Relaxed point defects in Li2TaNbO6 (R3)

Each is one defect in a periodic cell, named by the atoms that it adds and removes. Nearby atoms may have rearranged, and its site needn't be the most stable one. Unless it was free, the lattice is the bulk crystal's, which may come from another functional.

One interstitial Mg atom (Li16MgNb8O48Ta8, charge +2), loosely relaxed in r2SCAN:
81
Lattice="-5.1363 -8.8963 0 -10.2726 0 0 -5.1363 -2.9654 -9.2268" pbc="T T T"
Li -12.823 -7.39 -9.177
Li -7.733 -7.418 -9.189
Li -10.258 -2.994 -9.185
Ta -17.92 -10.337 -8.537
Ta -12.908 -10.349 -8.534
Ta -15.411 -5.995 -8.529
Ta -10.275 -5.927 -8.359
O -11.188 -10.534 -7.657
O -5.84 -4.42 -7.661
O -13.802 -2.851 -7.666
O -16.308 -10.564 -7.574
O -8.353 -8.863 -7.585
O -13.52 -8.837 -7.58
O -16.408 -7.297 -7.584
O -13.776 -6.133 -7.578
O -8.701 -2.805 -7.588
O -11.263 -7.293 -7.522
O -8.606 -6.109 -7.515
O -10.959 -4.395 -7.52
Li -15.41 -8.898 -6.898
Li -10.253 -8.902 -6.9
Li -12.856 -4.465 -6.897
Li -7.712 -4.426 -6.898
Nb -5.127 -2.959 -6.468
Nb -12.866 -7.428 -6.161
Nb -7.677 -7.424 -6.162
Nb -10.276 -2.934 -6.159
O -9.68 -10.367 -5.294
O -9.367 -7.654 -5.265
O -12.21 -5.857 -5.264
O -9.243 -4.289 -5.262
O -14.411 -4.228 -5.285
O -6.728 -3.208 -5.29
O -14.725 -10.302 -5.248
O -16.968 -8.785 -5.245
O -11.88 -8.763 -5.216
O -14.535 -7.608 -5.248
O -7.017 -5.905 -5.222
O -11.926 -3.13 -5.222
Li -7.738 -10.371 -4.594
Li -10.269 -5.931 -4.58
Li -5.115 -5.902 -4.583
Li -7.692 -1.522 -4.589
Li -5.128 -2.944 -4.068
Ta -15.411 -8.896 -3.898
Ta -10.263 -8.892 -3.92
Ta -12.858 -4.461 -3.921
Ta -7.707 -4.427 -3.924
O -13.745 -9.088 -2.961
O -8.625 -9.114 -2.975
O -10.933 -7.386 -2.98
O -5.809 -7.363 -2.964
O -13.855 -5.778 -2.979
O -8.694 -5.775 -2.988
O -11.21 -4.635 -2.973
O -5.993 -4.5 -2.974
O -8.344 -2.909 -2.979
O -3.399 -2.945 -2.978
O -6.026 -1.471 -2.983
O -11.272 -1.354 -2.968
Li -12.827 -7.398 -2.326
Li -7.727 -7.409 -2.329
Li -10.267 -2.982 -2.326
Mg -5.14 -2.974 -1.898
Nb -5.146 -5.987 -1.567
Nb -10.267 -5.921 -1.622
Nb -2.518 -1.459 -1.574
Nb -7.746 -1.446 -1.57
O -12.149 -8.828 -0.685
O -7.046 -8.835 -0.657
O -14.407 -7.28 -0.652
O -9.277 -7.278 -0.666
O -11.944 -6.133 -0.677
O -6.831 -6.116 -0.688
O -9.605 -4.389 -0.668
O -11.84 -2.854 -0.681
O -9.373 -1.691 -0.66
O -4.52 -4.396 -0.61
O -6.68 -2.788 -0.609
O -4.21 -1.727 -0.611
Li -15.412 -8.905 -0.084

One interstitial Mg atom (Li16MgNb8O48Ta8, charge +2), relaxed in HSE06:
81
Lattice="-5.1363 -8.8963 0 -10.2726 0 0 -5.1363 -2.9654 -9.2268" pbc="T T T"
Li -12.823 -7.392 -9.19
Li -7.73 -7.416 -9.201
Li -10.259 -2.993 -9.196
Ta -17.92 -10.335 -8.534
Ta -12.909 -10.349 -8.531
Ta -15.41 -5.993 -8.527
Ta -10.276 -5.928 -8.363
O -5.82 -4.421 -7.653
O -13.812 -2.834 -7.658
O -16.323 -10.578 -7.566
O -11.2 -10.55 -7.647
O -8.336 -8.865 -7.581
O -13.502 -8.841 -7.575
O -16.415 -7.277 -7.578
O -13.788 -6.145 -7.572
O -8.71 -2.789 -7.583
O -11.272 -7.274 -7.52
O -8.62 -6.123 -7.509
O -10.939 -4.4 -7.517
Li -15.409 -8.896 -6.913
Li -10.252 -8.899 -6.916
Li -12.854 -4.465 -6.912
Li -7.711 -4.424 -6.913
Nb -5.127 -2.959 -6.466
Nb -12.863 -7.429 -6.163
Nb -7.675 -7.42 -6.164
Nb -10.278 -2.934 -6.162
O -9.697 -10.379 -5.288
O -9.35 -7.671 -5.264
O -12.23 -5.867 -5.259
O -9.239 -4.267 -5.258
O -14.411 -4.21 -5.282
O -6.712 -3.221 -5.286
O -14.746 -10.311 -5.244
O -16.965 -8.764 -5.243
O -11.875 -8.742 -5.215
O -14.518 -7.625 -5.247
O -7.038 -5.914 -5.217
O -11.91 -3.148 -5.221
Li -7.736 -10.373 -4.608
Li -10.267 -5.932 -4.59
Li -5.115 -5.904 -4.599
Li -7.692 -1.52 -4.605
Li -5.13 -2.946 -4.077
Ta -15.412 -8.895 -3.896
Ta -10.261 -8.896 -3.916
Ta -12.862 -4.46 -3.918
Ta -7.706 -4.423 -3.92
O -13.758 -9.101 -2.953
O -8.634 -9.126 -2.969
O -10.913 -7.39 -2.973
O -5.791 -7.364 -2.959
O -13.864 -5.765 -2.976
O -8.7 -5.755 -2.98
O -11.225 -4.65 -2.964
O -6.005 -4.512 -2.964
O -8.331 -2.91 -2.976
O -3.379 -2.948 -2.972
O -6.036 -1.455 -2.976
O -11.281 -1.338 -2.963
Li -12.824 -7.396 -2.341
Li -7.724 -7.405 -2.344
Li -10.268 -2.98 -2.341
Mg -5.139 -2.972 -1.904
Nb -5.144 -5.985 -1.57
Nb -10.266 -5.921 -1.624
Nb -2.518 -1.46 -1.576
Nb -7.745 -1.446 -1.573
O -12.172 -8.837 -0.678
O -7.065 -8.846 -0.652
O -9.274 -7.255 -0.663
O -11.925 -6.148 -0.673
O -6.812 -6.135 -0.683
O -9.626 -4.4 -0.663
O -11.836 -2.83 -0.676
O -9.354 -1.705 -0.656
O -14.404 -7.258 -0.647
O -4.536 -4.401 -0.61
O -6.675 -2.772 -0.609
O -4.198 -1.742 -0.611
Li -15.41 -8.904 -0.097

One interstitial Mg atom (Li16MgNb8O48Ta8, charge +1, atomic moments summing to 0.9 μB), loosely relaxed in HSE06:
81
Lattice="-5.1363 -8.8963 0 -10.2726 0 0 -5.1363 -2.9654 -9.2268" pbc="T T T"
Li -12.811 -7.399 -9.196
Li -7.767 -7.408 -9.222
Li -10.251 -3.001 -9.174
Ta -12.884 -10.295 -8.566
Ta -17.932 -10.324 -8.541
Ta -15.411 -5.993 -8.528
Ta -10.249 -5.965 -8.369
O -5.821 -4.42 -7.65
O -13.812 -2.833 -7.654
O -16.331 -10.567 -7.577
O -11.198 -10.548 -7.637
O -8.344 -8.859 -7.579
O -16.41 -7.277 -7.572
O -13.792 -6.138 -7.569
O -8.715 -2.768 -7.59
O -13.524 -8.834 -7.548
O -11.273 -7.266 -7.49
O -8.604 -6.108 -7.483
O -10.93 -4.392 -7.544
Li -15.412 -8.909 -6.895
Li -10.253 -8.896 -6.916
Li -12.828 -4.463 -6.917
Li -7.717 -4.391 -6.924
Nb -5.124 -2.958 -6.468
Nb -12.87 -7.44 -6.169
Nb -7.667 -7.419 -6.16
Nb -10.257 -2.945 -6.209
O -9.694 -10.382 -5.283
O -14.752 -10.321 -5.253
O -16.969 -8.781 -5.259
O -9.347 -7.672 -5.26
O -12.232 -5.869 -5.262
O -9.225 -4.275 -5.265
O -14.415 -4.208 -5.285
O -6.71 -3.22 -5.287
O -11.873 -8.746 -5.21
O -14.524 -7.622 -5.239
O -7.023 -5.923 -5.204
O -11.9 -3.148 -5.247
Li -15.37 -5.911 -4.587
Li -10.268 -5.925 -4.6
Li -7.707 -1.522 -4.621
Li -2.589 -1.496 -4.611
Li -5.138 -2.969 -4.074
Ta -15.417 -8.907 -3.902
Ta -10.258 -8.9 -3.911
Ta -12.842 -4.456 -3.933
Ta -7.709 -4.425 -3.917
O -13.76 -9.106 -2.957
O -8.634 -9.114 -2.966
O -10.919 -7.392 -2.975
O -5.829 -7.409 -2.983
O -8.697 -5.762 -2.98
O -13.82 -5.745 -2.989
O -11.2 -4.644 -2.978
O -6.006 -4.507 -2.972
O -8.331 -2.915 -2.976
O -3.377 -2.943 -2.979
O -6.03 -1.457 -2.969
O -11.29 -1.358 -2.966
Li -10.269 -2.977 -2.351
Li -12.839 -7.392 -2.346
Li -7.715 -7.396 -2.315
Mg -5.125 -2.992 -1.893
Nb -5.137 -6.018 -1.619
Nb -10.27 -5.923 -1.622
Nb -2.521 -1.46 -1.58
Nb -7.736 -1.444 -1.571
O -12.164 -8.837 -0.68
O -14.37 -7.275 -0.654
O -9.305 -7.266 -0.663
O -11.928 -6.132 -0.673
O -9.626 -4.399 -0.661
O -11.84 -2.834 -0.67
O -9.357 -1.702 -0.657
O -7.061 -8.85 -0.648
O -6.891 -6.122 -0.644
O -6.688 -2.762 -0.608
O -4.196 -1.719 -0.62
O -4.55 -4.344 -0.54
Li -15.405 -8.888 -0.116
